Relaxed crystal structures

Li2Mn3GaO8 (C2/m), relaxed in r2SCAN+U:
{"group": "C2/m", "cell": {"a": 10.114, "b": 5.714, "c": 5.784, "beta": 123.23}, "sites": [["Li", "4i", 0.3869, 0, 0.1331], ["Mn", "2a", 0, 0, 0], ["Mn", "4f", 0.25, 0.25, 0.5], ["Ga", "2c", 0, 0, 0.5], ["O", "4i", 0.2373, 0, 0.7109], ["O", "4i", 0.259, 0, 0.2928], ["O", "8j", 0.0238, 0.2275, 0.2681]]}

LiMn3O4 (C2/m), relaxed in r2SCAN+U:
{"group": "C2/m", "cell": {"a": 8.484, "b": 8.728, "c": 6.057, "beta": 134.1}, "sites": [["Li", "2a", 0, 0, 0], ["Li", "2d", 0, 0.5, 0.5], ["Mn", "2b", 0, 0.5, 0], ["Mn", "2c", 0, 0, 0.5], ["Mn", "4e", 0.25, 0.25, 0], ["Mn", "4f", 0.25, 0.25, 0.5], ["O", "4g", 0, 0.2351, 0], ["O", "4h", 0, 0.2504, 0.5], ["O", "4i", 0.269, 0, 0.9993], ["O", "4i", 0.2781, 0, 0.5491]]}

Mn2O3 (Cmcm), relaxed in r2SCAN+U:
{"group": "Cmcm", "cell": {"a": 2.85, "b": 9.5, "c": 7.024}, "sites": [["Mn", "4c", 0, 0.2552, 0.25], ["Mn", "4a", 0, 0, 0], ["O", "4c", 0, 0.9196, 0.25], ["O", "8f", 0, 0.6296, 0.4415]]}
